Relaxed structures from a DFT study of these cases:
- the reaction O-H* + hexyne → O-(hexyne·H)* (hexyne = 3-hexyne) on Cu2O(100) with 5.6 bridging OH per nm² (a model of copper's native oxide)
- 3-hexyne adsorbed on Cu2O(100) with 5.6 bridging OH per nm² (a model of copper's native oxide)

They can include metastable forms and reference structures, such as a clean host or a free molecule. Learned potentials proposed many of the starting structures, and made any amorphous part.

A slab (C6Cu64H26O40), relaxed in r2SCAN+rVV10 with the first 56 atoms held:
136
Lattice="11.9648 0 0 0 11.9648 0 0 0 32.5" pbc="T T F"
H 2.984 0.804 6.008
H 8.967 0.816 6.012
H 5.975 3.802 6.002
H 11.955 3.81 6.005
H 2.991 6.791 6.003
H 8.97 6.787 6
H -0.001 9.783 6.015
H 5.982 9.79 6.003
O 5.976 2.989 6.521
O 11.957 2.994 6.521
O 2.989 5.976 6.522
O 8.971 5.975 6.521
O 5.98 8.975 6.521
O 11.962 8.967 6.53
O 2.984 11.954 6.526
O 8.966 11.963 6.525
Cu 1.565 0.014 7.71
Cu 4.402 0.014 7.711
Cu 7.549 0.019 7.712
Cu 10.384 0.017 7.71
Cu 1.411 3.013 7.706
Cu 4.558 3.011 7.706
Cu 7.394 3.013 7.707
Cu 10.54 3.014 7.707
Cu 1.57 6.001 7.706
Cu 4.406 5.999 7.708
Cu 7.552 5.999 7.706
Cu 10.388 6.001 7.708
Cu 1.416 8.988 7.714
Cu 4.563 8.997 7.706
Cu 7.397 8.995 7.708
Cu 10.542 8.988 7.713
O 5.975 0.001 8.656
O 2.984 2.988 8.651
O 8.967 2.99 8.653
O 5.98 5.982 8.652
O 11.962 5.983 8.652
O 2.992 8.972 8.655
O 8.968 8.971 8.656
O 11.957 11.963 8.655
Cu 2.983 1.487 9.714
Cu 5.978 1.505 9.71
Cu 8.969 1.488 9.714
Cu 11.958 1.503 9.708
Cu 2.985 4.491 9.708
Cu 5.98 4.481 9.716
Cu 8.97 4.493 9.71
Cu 11.96 4.482 9.714
Cu 2.989 7.469 9.715
Cu 5.978 7.486 9.708
Cu 8.969 7.469 9.718
Cu 11.961 7.485 9.71
Cu 2.986 10.476 9.71
Cu 5.977 10.464 9.718
Cu 8.969 10.476 9.71
Cu 11.958 10.46 9.715
O 5.978 2.99 10.793
O 11.95 2.99 10.786
O 2.991 5.976 10.789
O 8.953 5.978 10.795
O 5.994 8.971 10.79
O 11.958 8.97 10.79
O 2.981 11.962 10.789
O 8.983 11.962 10.791
Cu 4.48 0 11.851
Cu 7.491 0.004 11.864
Cu 1.474 2.98 11.862
Cu 4.486 2.974 11.867
Cu 7.471 2.984 11.867
Cu 10.459 2.989 11.858
Cu 1.494 5.978 11.858
Cu 4.482 5.972 11.864
Cu 7.457 5.974 11.867
Cu 10.443 5.992 11.871
Cu 1.492 8.967 11.854
Cu 4.503 8.968 11.863
Cu 7.487 8.978 11.865
Cu 10.479 8.969 11.879
Cu 1.498 11.95 11.871
Cu 10.472 11.951 11.872
O 5.982 0.012 12.911
O 2.977 2.959 12.918
O 8.97 2.983 12.934
O 5.966 5.971 12.948
O 11.953 6 12.916
O 2.995 8.97 12.911
O 8.982 8.981 12.94
O 0.006 11.934 12.94
Cu 11.885 4.411 13.833
Cu 3.057 4.547 13.832
Cu 3.001 1.397 13.88
Cu 8.988 1.412 13.884
Cu 11.943 1.538 13.886
Cu 5.988 1.572 13.877
Cu 5.991 4.392 13.894
Cu 8.925 4.561 13.875
Cu 3.026 7.413 13.876
Cu 8.915 7.405 13.877
Cu 0.042 7.556 13.888
Cu 6.002 7.557 13.879
Cu 0.03 10.368 13.895
Cu 5.995 10.405 13.858
Cu 3.018 10.531 13.871
Cu 8.991 10.552 13.889
O 11.778 2.985 15.001
O 3.197 5.972 14.993
O 5.987 8.993 15.049
O 8.957 0.001 15.08
O 5.986 2.972 15.089
O 8.884 5.984 15.062
O 0.029 8.959 15.093
O 2.988 11.94 15.063
H 8.029 5.981 15.512
H 9.771 0.004 15.6
H 6.82 2.947 15.575
H 0.857 8.974 15.589
H 6.805 9.021 15.559
H 3.799 11.944 15.586
H 0.508 3.092 15.669
H 2.508 5.88 15.67
H 11.339 5.909 16.166
H 3.743 3.61 16.321
H 2.422 1.567 16.994
H 10.334 3.796 16.996
C 1.965 4.284 17.209
C 0.913 4.882 17.168
C 11.585 5.552 17.174
C 3.228 3.564 17.288
H 4.023 1.608 17.743
C 3.05 2.103 17.708
C 10.455 4.644 17.672
H 9.52 5.202 17.698
H 11.653 6.446 17.803
H 3.884 4.081 17.997
H 2.59 2.03 18.693
H 10.672 4.268 18.672

A slab (C6Cu64H26O40), relaxed in r2SCAN+rVV10 with the first 56 atoms held:
136
Lattice="11.9648 0 0 0 11.9648 0 0 0 32.5" pbc="T T F"
H 2.984 0.804 6.008
H 8.967 0.816 6.012
H 5.975 3.802 6.002
H 11.955 3.81 6.005
H 2.991 6.791 6.003
H 8.97 6.787 6
H -0.001 9.783 6.015
H 5.982 9.79 6.003
O 5.976 2.989 6.521
O 11.957 2.994 6.521
O 2.989 5.976 6.522
O 8.971 5.975 6.521
O 5.98 8.975 6.521
O 11.962 8.967 6.53
O 2.984 11.954 6.526
O 8.966 11.963 6.525
Cu 1.565 0.014 7.71
Cu 4.402 0.014 7.711
Cu 7.549 0.019 7.712
Cu 10.384 0.017 7.71
Cu 1.411 3.013 7.706
Cu 4.558 3.011 7.706
Cu 7.394 3.013 7.707
Cu 10.54 3.014 7.707
Cu 1.57 6.001 7.706
Cu 4.406 5.999 7.708
Cu 7.552 5.999 7.706
Cu 10.388 6.001 7.708
Cu 1.416 8.988 7.714
Cu 4.563 8.997 7.706
Cu 7.397 8.995 7.708
Cu 10.542 8.988 7.713
O 5.975 0.001 8.656
O 2.984 2.988 8.651
O 8.967 2.99 8.653
O 5.98 5.982 8.652
O 11.962 5.983 8.652
O 2.992 8.972 8.655
O 8.968 8.971 8.656
O 11.957 11.963 8.655
Cu 2.983 1.487 9.714
Cu 5.978 1.505 9.71
Cu 8.969 1.488 9.714
Cu 11.958 1.503 9.708
Cu 2.985 4.491 9.708
Cu 5.98 4.481 9.716
Cu 8.97 4.493 9.71
Cu 11.96 4.482 9.714
Cu 2.989 7.469 9.715
Cu 5.978 7.486 9.708
Cu 8.969 7.469 9.718
Cu 11.961 7.485 9.71
Cu 2.986 10.476 9.71
Cu 5.977 10.464 9.718
Cu 8.969 10.476 9.71
Cu 11.958 10.46 9.715
O 0.072 2.987 10.792
O 5.89 2.989 10.797
O 2.991 5.976 10.796
O 8.975 5.978 10.782
O 0.068 8.972 10.794
O 5.92 8.972 10.795
O 2.992 11.963 10.778
O 8.966 11.962 10.784
Cu 7.429 2.975 11.811
Cu 10.498 2.969 11.806
Cu 7.471 5.975 11.832
Cu 10.483 5.981 11.828
Cu 7.449 8.973 11.826
Cu 10.515 8.971 11.837
Cu 7.465 11.95 11.842
Cu 10.477 11.949 11.828
Cu 1.512 11.953 11.847
Cu 4.476 11.953 11.844
Cu 1.522 3.079 11.94
Cu 4.44 3.078 11.944
Cu 1.507 5.978 11.881
Cu 4.471 5.982 11.889
Cu 1.538 8.88 11.913
Cu 4.462 8.877 11.929
O 8.966 2.956 12.829
O 5.994 5.973 12.915
O 11.958 5.966 12.917
O 8.982 8.984 12.855
O 0.014 11.94 12.889
O 5.965 11.941 12.903
O 2.995 8.76 13.042
O 2.979 3.202 13.072
Cu 8.99 1.396 13.806
Cu 3.013 1.531 13.836
Cu 6.067 1.541 13.846
Cu 11.896 1.54 13.834
Cu 11.802 4.326 13.764
Cu 6.12 4.357 13.805
Cu 8.987 4.531 13.785
Cu 8.995 7.407 13.802
Cu 6.112 7.596 13.795
Cu 11.93 7.595 13.791
Cu 0.018 10.382 13.849
Cu 3.02 10.428 13.816
Cu 9.004 10.544 13.826
Cu 6.041 10.382 13.861
Cu 3.042 7.155 14.04
Cu 3.116 4.704 14.193
O 3.011 11.957 14.864
O 11.731 2.944 15.014
O 6.151 2.955 15.021
O 8.963 5.964 14.964
O 6.117 8.974 15.048
O 11.95 8.976 15.041
O 8.977 11.958 15.018
H 0.687 5.637 15.383
H 5.505 5.969 15.421
H 3.789 11.955 15.434
H 9.795 0.003 15.531
H 6.995 2.942 15.49
H 9.766 5.96 15.499
H 0.829 8.962 15.513
H 6.97 8.994 15.5
H 0.551 2.987 15.575
C 3.347 5.984 15.614
C 4.754 6.101 16.208
C 0.89 6.022 16.388
C 2.337 6.368 16.471
H 0.27 6.911 16.544
H 4.961 7.116 16.585
H 4.909 4.052 16.864
H 11.47 4.616 17.299
C 5.018 5.049 17.29
H 1.199 4.101 17.354
C 0.531 4.963 17.437
H 6.034 5.144 17.68
O 2.576 6.997 17.655
H 3.521 7.191 17.715
H 4.322 5.136 18.127
H 0.634 5.364 18.444

A slab (C6Cu64H26O40), relaxed in r2SCAN+rVV10 with the first 56 atoms held:
136
Lattice="11.9648 0 0 0 11.9648 0 0 0 32.5" pbc="T T F"
H 2.984 0.804 6.008
H 8.967 0.816 6.012
H 5.975 3.802 6.002
H 11.955 3.81 6.005
H 2.991 6.791 6.003
H 8.97 6.787 6
H -0.001 9.783 6.015
H 5.982 9.79 6.003
O 5.976 2.989 6.521
O 11.957 2.994 6.521
O 2.989 5.976 6.522
O 8.971 5.975 6.521
O 5.98 8.975 6.521
O 11.962 8.967 6.53
O 2.984 11.954 6.526
O 8.966 11.963 6.525
Cu 1.565 0.014 7.71
Cu 4.402 0.014 7.711
Cu 7.549 0.019 7.712
Cu 10.384 0.017 7.71
Cu 1.411 3.013 7.706
Cu 4.558 3.011 7.706
Cu 7.394 3.013 7.707
Cu 10.54 3.014 7.707
Cu 1.57 6.001 7.706
Cu 4.406 5.999 7.708
Cu 7.552 5.999 7.706
Cu 10.388 6.001 7.708
Cu 1.416 8.988 7.714
Cu 4.563 8.997 7.706
Cu 7.397 8.995 7.708
Cu 10.542 8.988 7.713
O 5.975 0.001 8.656
O 2.984 2.988 8.651
O 8.967 2.99 8.653
O 5.98 5.982 8.652
O 11.962 5.983 8.652
O 2.992 8.972 8.655
O 8.968 8.971 8.656
O 11.957 11.963 8.655
Cu 2.983 1.487 9.714
Cu 5.978 1.505 9.71
Cu 8.969 1.488 9.714
Cu 11.958 1.503 9.708
Cu 2.985 4.491 9.708
Cu 5.98 4.481 9.716
Cu 8.97 4.493 9.71
Cu 11.96 4.482 9.714
Cu 2.989 7.469 9.715
Cu 5.978 7.486 9.708
Cu 8.969 7.469 9.718
Cu 11.961 7.485 9.71
Cu 2.986 10.476 9.71
Cu 5.977 10.464 9.718
Cu 8.969 10.476 9.71
Cu 11.958 10.46 9.715
O 5.98 2.99 10.79
O 11.957 2.99 10.786
O 2.997 5.977 10.788
O 8.961 5.977 10.793
O 5.984 8.971 10.79
O 11.946 8.969 10.791
O 2.974 11.962 10.791
O 8.987 11.962 10.792
Cu 1.486 2.986 11.854
Cu 4.489 2.986 11.865
Cu 7.475 2.976 11.861
Cu 10.475 2.981 11.87
Cu 1.504 5.979 11.86
Cu 4.494 5.984 11.856
Cu 7.469 5.979 11.868
Cu 10.455 5.965 11.862
Cu 1.475 8.977 11.859
Cu 4.491 8.983 11.863
Cu 7.474 8.972 11.867
Cu 10.461 8.969 11.87
Cu 1.492 11.961 11.878
Cu 4.476 11.956 11.851
Cu 7.491 11.956 11.859
Cu 10.474 11.959 11.874
O 2.982 2.985 12.918
O 8.975 2.966 12.927
O 5.977 5.985 12.939
O 11.963 5.962 12.915
O 2.98 9.002 12.911
O 8.969 8.978 12.94
O 5.981 11.944 12.906
O 0.001 11.963 12.953
Cu 3.073 7.419 13.83
Cu 3.004 1.42 13.87
Cu 8.986 1.402 13.886
Cu 5.991 1.547 13.858
Cu 0.019 1.577 13.889
Cu 0.036 4.403 13.882
Cu 5.981 4.4 13.87
Cu 3.043 4.545 13.878
Cu 8.94 4.541 13.865
Cu 8.938 7.394 13.866
Cu 11.932 7.537 13.856
Cu 5.986 7.564 13.881
Cu 0.008 10.391 13.9
Cu 5.996 10.387 13.876
Cu 8.985 10.547 13.891
Cu 2.997 10.56 13.877
O 5.954 2.965 15.038
O 3.249 5.992 14.982
O 8.857 5.965 15.037
O 11.858 8.951 15.041
O 2.983 0.013 15.066
O 0.028 2.995 15.083
O 5.986 8.982 15.077
O 8.964 11.959 15.085
H 3.802 0.015 15.576
H 0.866 2.974 15.563
H 6.757 2.967 15.573
H 9.638 5.974 15.603
H 6.817 8.979 15.569
H 9.785 11.959 15.592
H 2.604 6.085 15.7
H 0.626 8.866 15.669
H 11.715 5.786 16.331
H 3.854 8.432 16.304
H 10.482 7.904 16.888
H 2.495 10.428 17.033
C 11.858 6.279 17.306
C 1.129 7.044 17.269
C 2.151 7.693 17.273
C 3.385 8.462 17.295
H 9.74 6.523 17.728
C 10.637 7.14 17.652
C 3.171 9.917 17.72
H 4.127 10.446 17.714
H 11.962 5.467 18.034
H 4.094 7.972 17.971
H 10.785 7.64 18.609
H 2.751 9.976 18.725

A slab (C6Cu64H26O40), relaxed in r2SCAN+rVV10 with the first 56 atoms held:
136
Lattice="11.9648 0 0 0 11.9648 0 0 0 32.5" pbc="T T F"
H 2.984 0.804 6.008
H 8.967 0.816 6.012
H 5.975 3.802 6.002
H 11.955 3.81 6.005
H 2.991 6.791 6.003
H 8.97 6.787 6
H -0.001 9.783 6.015
H 5.982 9.79 6.003
O 5.976 2.989 6.521
O 11.957 2.994 6.521
O 2.989 5.976 6.522
O 8.971 5.975 6.521
O 5.98 8.975 6.521
O 11.962 8.967 6.53
O 2.984 11.954 6.526
O 8.966 11.963 6.525
Cu 1.565 0.014 7.71
Cu 4.402 0.014 7.711
Cu 7.549 0.019 7.712
Cu 10.384 0.017 7.71
Cu 1.411 3.013 7.706
Cu 4.558 3.011 7.706
Cu 7.394 3.013 7.707
Cu 10.54 3.014 7.707
Cu 1.57 6.001 7.706
Cu 4.406 5.999 7.708
Cu 7.552 5.999 7.706
Cu 10.388 6.001 7.708
Cu 1.416 8.988 7.714
Cu 4.563 8.997 7.706
Cu 7.397 8.995 7.708
Cu 10.542 8.988 7.713
O 5.975 0.001 8.656
O 2.984 2.988 8.651
O 8.967 2.99 8.653
O 5.98 5.982 8.652
O 11.962 5.983 8.652
O 2.992 8.972 8.655
O 8.968 8.971 8.656
O 11.957 11.963 8.655
Cu 2.983 1.487 9.714
Cu 5.978 1.505 9.71
Cu 8.969 1.488 9.714
Cu 11.958 1.503 9.708
Cu 2.985 4.491 9.708
Cu 5.98 4.481 9.716
Cu 8.97 4.493 9.71
Cu 11.96 4.482 9.714
Cu 2.989 7.469 9.715
Cu 5.978 7.486 9.708
Cu 8.969 7.469 9.718
Cu 11.961 7.485 9.71
Cu 2.986 10.476 9.71
Cu 5.977 10.464 9.718
Cu 8.969 10.476 9.71
Cu 11.958 10.46 9.715
O 0.123 2.989 10.789
O 5.935 2.987 10.798
O 2.984 5.978 10.797
O 8.916 5.978 10.78
O 0.064 8.973 10.797
O 5.883 8.972 10.794
O 2.991 11.962 10.777
O 8.973 11.962 10.787
Cu 10.49 0.012 11.828
Cu 7.488 2.963 11.797
Cu 10.56 2.984 11.81
Cu 7.421 5.973 11.849
Cu 10.434 5.981 11.806
Cu 7.417 8.973 11.813
Cu 10.479 8.991 11.795
Cu 4.475 11.96 11.842
Cu 7.465 11.95 11.84
Cu 1.518 0.005 11.855
Cu 1.586 3.091 11.923
Cu 1.487 5.988 11.87
Cu 4.475 5.957 11.868
Cu 1.517 8.89 11.94
Cu 4.439 8.859 11.946
Cu 4.495 3.099 11.954
O 9.028 2.958 12.821
O 8.953 8.993 12.83
O 0.025 0.036 12.901
O 11.914 6.019 12.878
O 5.96 11.944 12.902
O 5.952 5.94 12.953
O 3.034 3.233 13.072
O 2.976 8.753 13.069
Cu 9.042 1.398 13.799
Cu 6.161 1.533 13.849
Cu 3.021 1.554 13.817
Cu 6.29 4.309 13.775
Cu 11.91 4.406 13.789
Cu 9.024 4.539 13.771
Cu 8.968 7.413 13.783
Cu 6.134 7.565 13.812
Cu 11.754 7.647 13.755
Cu 2.998 10.428 13.823
Cu 6.055 10.378 13.849
Cu 11.828 10.439 13.839
Cu 8.976 10.557 13.803
Cu 11.959 1.598 13.86
Cu 2.606 4.789 14.072
Cu 2.673 7.271 14.183
O 3.015 0.011 14.842
O 8.982 -0.001 15.012
O 6.391 2.928 15.032
O 11.873 3.019 15.033
O 8.959 5.971 14.954
O 6.13 8.964 15.031
O 11.542 9.032 14.99
H 4.94 5.88 15.151
H 3.805 0.002 15.397
H 7.284 2.868 15.395
H 9.756 5.984 15.498
H 0.171 6.325 15.52
H 6.969 8.988 15.507
H 9.802 11.937 15.521
H 0.717 3.047 15.561
C 2.309 6.023 15.603
H 0.274 8.977 15.656
H 5.19 4.522 16.244
C 4.765 5.53 16.172
C 0.94 6.111 16.274
C 3.293 5.481 16.396
H 0.657 5.156 16.733
H 6.548 6.482 16.926
H 5.097 7.487 17.046
H 1.369 8.125 16.972
C 5.479 6.471 17.149
C 0.909 7.203 17.346
O 2.934 4.93 17.597
H 11.853 7.425 17.667
H 3.721 4.567 18.017
H 5.358 6.157 18.189
H 1.487 6.903 18.219

A slab (C6Cu64H26O40), relaxed in r2SCAN+rVV10 with the first 56 atoms held:
136
Lattice="11.9648 0 0 0 11.9648 0 0 0 32.5" pbc="T T F"
H 2.984 0.804 6.008
H 8.967 0.816 6.012
H 5.975 3.802 6.002
H 11.955 3.81 6.005
H 2.991 6.791 6.003
H 8.97 6.787 6
H -0.001 9.783 6.015
H 5.982 9.79 6.003
O 5.976 2.989 6.521
O 11.957 2.994 6.521
O 2.989 5.976 6.522
O 8.971 5.975 6.521
O 5.98 8.975 6.521
O 11.962 8.967 6.53
O 2.984 11.954 6.526
O 8.966 11.963 6.525
Cu 1.565 0.014 7.71
Cu 4.402 0.014 7.711
Cu 7.549 0.019 7.712
Cu 10.384 0.017 7.71
Cu 1.411 3.013 7.706
Cu 4.558 3.011 7.706
Cu 7.394 3.013 7.707
Cu 10.54 3.014 7.707
Cu 1.57 6.001 7.706
Cu 4.406 5.999 7.708
Cu 7.552 5.999 7.706
Cu 10.388 6.001 7.708
Cu 1.416 8.988 7.714
Cu 4.563 8.997 7.706
Cu 7.397 8.995 7.708
Cu 10.542 8.988 7.713
O 5.975 0.001 8.656
O 2.984 2.988 8.651
O 8.967 2.99 8.653
O 5.98 5.982 8.652
O 11.962 5.983 8.652
O 2.992 8.972 8.655
O 8.968 8.971 8.656
O 11.957 11.963 8.655
Cu 2.983 1.487 9.714
Cu 5.978 1.505 9.71
Cu 8.969 1.488 9.714
Cu 11.958 1.503 9.708
Cu 2.985 4.491 9.708
Cu 5.98 4.481 9.716
Cu 8.97 4.493 9.71
Cu 11.96 4.482 9.714
Cu 2.989 7.469 9.715
Cu 5.978 7.486 9.708
Cu 8.969 7.469 9.718
Cu 11.961 7.485 9.71
Cu 2.986 10.476 9.71
Cu 5.977 10.464 9.718
Cu 8.969 10.476 9.71
Cu 11.958 10.46 9.715
O 5.996 2.99 10.791
O 11.958 2.99 10.786
O 2.983 5.978 10.789
O 8.987 5.977 10.791
O 0 8.97 10.792
O 5.939 8.971 10.791
O 2.98 11.962 10.791
O 8.99 11.963 10.793
Cu 4.486 5.977 11.847
Cu 7.446 8.974 11.842
Cu 10.456 8.972 11.842
Cu 10.479 0.001 11.875
Cu 1.486 2.997 11.855
Cu 4.499 2.989 11.857
Cu 7.49 2.976 11.865
Cu 10.484 2.981 11.879
Cu 1.505 5.984 11.88
Cu 7.487 5.972 11.85
Cu 10.477 5.97 11.87
Cu 1.469 8.963 11.896
Cu 4.456 8.967 11.885
Cu 1.504 11.959 11.883
Cu 4.48 11.96 11.855
Cu 7.493 11.959 11.861
O 2.99 2.997 12.908
O 8.987 2.965 12.938
O 0.008 5.976 12.942
O 5.988 5.967 12.91
O 8.952 8.978 12.896
O 5.984 11.963 12.913
O 0.011 0.009 12.951
O 2.963 8.966 12.965
Cu 8.918 7.399 13.84
Cu 6.024 7.548 13.849
Cu 3.048 1.432 13.859
Cu 8.978 1.396 13.89
Cu 0.045 1.581 13.897
Cu 6.01 1.566 13.868
Cu 0.035 4.402 13.885
Cu 6.01 4.39 13.856
Cu 8.925 4.545 13.867
Cu 3.124 4.551 13.871
Cu 3.108 7.401 13.908
Cu 11.807 7.564 13.854
Cu 6.026 10.391 13.86
Cu 11.856 10.405 13.896
Cu 3.038 10.549 13.888
Cu 8.961 10.545 13.86
O 8.804 5.978 15.022
O 6.035 8.966 15.039
O 11.62 8.976 15.025
O 3.074 0.023 15.051
O 0.058 2.997 15.088
O 5.995 2.981 15.059
O 3.196 5.959 15.059
O 8.926 11.944 15.074
H 3.916 0.021 15.525
H 4.04 5.969 15.527
H 6.862 8.964 15.539
H 0.903 2.998 15.556
H 6.817 2.985 15.565
H 9.562 5.987 15.619
H 9.737 11.926 15.598
H 0.332 8.904 15.723
H 0.848 6.072 15.957
H 4.25 9.705 16.644
H 10.674 7.06 16.907
H 1.986 10.771 16.881
C 0.745 6.337 17.018
H 10.821 5.298 17.196
C 1.34 7.645 17.233
C 11.238 6.281 17.43
C 1.776 8.758 17.413
H 1.321 5.581 17.562
C 2.352 10.074 17.642
C 3.883 10.058 17.61
H 4.275 11.062 17.791
H 4.282 9.395 18.379
H 11.118 6.456 18.5
H 2.002 10.454 18.607

A slab (C6Cu64H26O40), relaxed in r2SCAN+rVV10 with the first 56 atoms held:
136
Lattice="11.9648 0 0 0 11.9648 0 0 0 32.5" pbc="T T F"
H 2.984 0.804 6.008
H 8.967 0.816 6.012
H 5.975 3.802 6.002
H 11.955 3.81 6.005
H 2.991 6.791 6.003
H 8.97 6.787 6
H -0.001 9.783 6.015
H 5.982 9.79 6.003
O 5.976 2.989 6.521
O 11.957 2.994 6.521
O 2.989 5.976 6.522
O 8.971 5.975 6.521
O 5.98 8.975 6.521
O 11.962 8.967 6.53
O 2.984 11.954 6.526
O 8.966 11.963 6.525
Cu 1.565 0.014 7.71
Cu 4.402 0.014 7.711
Cu 7.549 0.019 7.712
Cu 10.384 0.017 7.71
Cu 1.411 3.013 7.706
Cu 4.558 3.011 7.706
Cu 7.394 3.013 7.707
Cu 10.54 3.014 7.707
Cu 1.57 6.001 7.706
Cu 4.406 5.999 7.708
Cu 7.552 5.999 7.706
Cu 10.388 6.001 7.708
Cu 1.416 8.988 7.714
Cu 4.563 8.997 7.706
Cu 7.397 8.995 7.708
Cu 10.542 8.988 7.713
O 5.975 0.001 8.656
O 2.984 2.988 8.651
O 8.967 2.99 8.653
O 5.98 5.982 8.652
O 11.962 5.983 8.652
O 2.992 8.972 8.655
O 8.968 8.971 8.656
O 11.957 11.963 8.655
Cu 2.983 1.487 9.714
Cu 5.978 1.505 9.71
Cu 8.969 1.488 9.714
Cu 11.958 1.503 9.708
Cu 2.985 4.491 9.708
Cu 5.98 4.481 9.716
Cu 8.97 4.493 9.71
Cu 11.96 4.482 9.714
Cu 2.989 7.469 9.715
Cu 5.978 7.486 9.708
Cu 8.969 7.469 9.718
Cu 11.961 7.485 9.71
Cu 2.986 10.476 9.71
Cu 5.977 10.464 9.718
Cu 8.969 10.476 9.71
Cu 11.958 10.46 9.715
O 0.102 2.989 10.792
O 5.921 2.988 10.795
O 2.985 5.977 10.795
O 8.946 5.977 10.782
O 0.066 8.973 10.798
O 5.885 8.972 10.793
O 2.971 11.962 10.777
O 8.984 11.963 10.786
Cu 10.491 0.013 11.841
Cu 7.468 2.97 11.801
Cu 10.544 2.983 11.824
Cu 7.444 5.977 11.839
Cu 10.458 5.971 11.821
Cu 7.422 8.972 11.807
Cu 10.48 8.982 11.794
Cu 4.462 11.94 11.83
Cu 7.47 11.942 11.829
Cu 1.504 0.002 11.862
Cu 1.564 3.082 11.928
Cu 4.47 3.085 11.938
Cu 1.503 5.983 11.884
Cu 4.464 5.975 11.885
Cu 1.514 8.878 11.946
Cu 4.441 8.866 11.947
O 9.003 2.965 12.83
O 8.956 8.984 12.828
O 0.02 0.025 12.921
O 5.969 5.973 12.932
O 11.939 5.992 12.901
O 5.958 11.915 12.876
O 3.017 3.212 13.068
O 2.978 8.745 13.068
Cu 8.998 1.406 13.804
Cu 3.025 1.534 13.822
Cu 6.069 1.517 13.812
Cu 6.167 4.328 13.758
Cu 11.928 4.384 13.811
Cu 8.985 4.536 13.789
Cu 8.951 7.4 13.779
Cu 6.145 7.603 13.795
Cu 11.734 7.605 13.78
Cu 3.013 10.415 13.831
Cu 11.799 10.418 13.84
Cu 8.966 10.555 13.793
Cu 0.018 1.591 13.873
Cu 6.055 10.368 13.853
Cu 2.854 4.784 14.103
Cu 2.887 7.206 14.143
O 3.014 11.958 14.853
O 6.199 2.929 14.986
O 8.931 5.968 14.97
O 11.478 9.004 14.974
O 8.942 11.963 15.004
O 11.918 3.005 15.057
O 6.178 8.975 15.058
H 5.31 5.768 15.279
H 7.067 2.891 15.41
H 3.792 11.955 15.425
H 9.743 5.979 15.493
H 0.479 6.101 15.471
H 7.052 9.014 15.47
H 9.756 11.948 15.523
H 0.778 3.037 15.56
C 2.628 5.996 15.646
H 0.171 8.954 15.678
C 5.106 5.974 16.334
C 1.231 6.068 16.27
H 5.343 7.037 16.474
C 3.638 5.804 16.558
H 1.498 8.173 16.722
H 1.014 5.16 16.848
H 7.049 5.234 16.867
H 5.753 4.073 17.174
C 6.02 5.129 17.217
C 1.04 7.287 17.179
H 11.947 7.487 17.367
O 3.293 5.542 17.852
H 1.535 7.147 18.138
H 6.018 5.461 18.261
H 4.098 5.37 18.354

A slab (Cu64H16O40), relaxed in r2SCAN+rVV10 with the first 56 atoms held:
120
Lattice="11.9648 0 0 0 11.9648 0 0 0 32.5" pbc="T T F"
H 2.984 0.804 6.008
H 8.967 0.816 6.012
H 5.975 3.802 6.002
H 11.955 3.81 6.005
H 2.991 6.791 6.003
H 8.97 6.787 6
H -0.001 9.783 6.015
H 5.982 9.79 6.003
O 5.976 2.989 6.521
O 11.957 2.994 6.521
O 2.989 5.976 6.522
O 8.971 5.975 6.521
O 5.98 8.975 6.521
O 11.962 8.967 6.53
O 2.984 11.954 6.526
O 8.966 11.963 6.525
Cu 1.565 0.014 7.71
Cu 4.402 0.014 7.711
Cu 7.549 0.019 7.712
Cu 10.384 0.017 7.71
Cu 1.411 3.013 7.706
Cu 4.558 3.011 7.706
Cu 7.394 3.013 7.707
Cu 10.54 3.014 7.707
Cu 1.57 6.001 7.706
Cu 4.406 5.999 7.708
Cu 7.552 5.999 7.706
Cu 10.388 6.001 7.708
Cu 1.416 8.988 7.714
Cu 4.563 8.997 7.706
Cu 7.397 8.995 7.708
Cu 10.542 8.988 7.713
O 5.975 0.001 8.656
O 2.984 2.988 8.651
O 8.967 2.99 8.653
O 5.98 5.982 8.652
O 11.962 5.983 8.652
O 2.992 8.972 8.655
O 8.968 8.971 8.656
O 11.957 11.963 8.655
Cu 2.983 1.487 9.714
Cu 5.978 1.505 9.71
Cu 8.969 1.488 9.714
Cu 11.958 1.503 9.708
Cu 2.985 4.491 9.708
Cu 5.98 4.481 9.716
Cu 8.97 4.493 9.71
Cu 11.96 4.482 9.714
Cu 2.989 7.469 9.715
Cu 5.978 7.486 9.708
Cu 8.969 7.469 9.718
Cu 11.961 7.485 9.71
Cu 2.986 10.476 9.71
Cu 5.977 10.464 9.718
Cu 8.969 10.476 9.71
Cu 11.958 10.46 9.715
O 0.004 2.99 10.788
O 5.989 2.991 10.791
O 2.967 5.977 10.791
O 8.944 5.978 10.795
O 0.008 8.97 10.792
O 5.99 8.971 10.791
O 2.984 11.962 10.788
O 8.974 11.962 10.788
Cu 1.5 2.984 11.859
Cu 4.502 2.99 11.87
Cu 7.485 2.986 11.861
Cu 10.483 2.989 11.868
Cu 1.465 5.976 11.858
Cu 4.447 5.978 11.881
Cu 7.443 5.977 11.862
Cu 10.427 5.976 11.879
Cu 1.505 8.972 11.861
Cu 4.506 8.965 11.872
Cu 7.488 8.971 11.859
Cu 10.487 8.963 11.871
Cu 1.5 11.957 11.869
Cu 4.479 11.961 11.853
Cu 7.485 11.961 11.863
Cu 10.466 11.961 11.858
O 3.001 2.984 12.925
O 8.985 2.983 12.929
O 5.945 5.979 12.941
O 11.93 5.977 12.933
O 3.005 8.969 12.929
O 8.987 8.97 12.928
O 5.979 11.961 12.913
O 11.963 11.958 12.924
Cu 3.014 1.412 13.873
Cu 8.992 1.409 13.874
Cu 0.024 1.567 13.866
Cu 6.004 1.565 13.862
Cu 0.019 4.403 13.878
Cu 6.004 4.402 13.884
Cu 2.933 4.557 13.869
Cu 8.925 4.556 13.874
Cu 2.927 7.396 13.872
Cu 8.925 7.396 13.872
Cu 0.021 7.549 13.881
Cu 6.015 7.555 13.883
Cu 0.015 10.386 13.868
Cu 6.005 10.391 13.861
Cu 3.02 10.542 13.875
Cu 9.003 10.543 13.874
O 0.015 2.978 15.057
O 5.999 2.973 15.057
O 2.903 5.975 15.054
O 8.913 5.977 15.055
O 0.009 8.974 15.059
O 6.015 8.983 15.056
O 2.984 11.961 15.06
O 8.964 11.958 15.062
H 2.061 5.97 15.527
H 8.081 5.979 15.544
H 3.792 -0.001 15.589
H 6.82 2.948 15.565
H 0.836 2.957 15.566
H 0.827 8.999 15.57
H 6.84 9.013 15.556
H 9.771 11.963 15.59
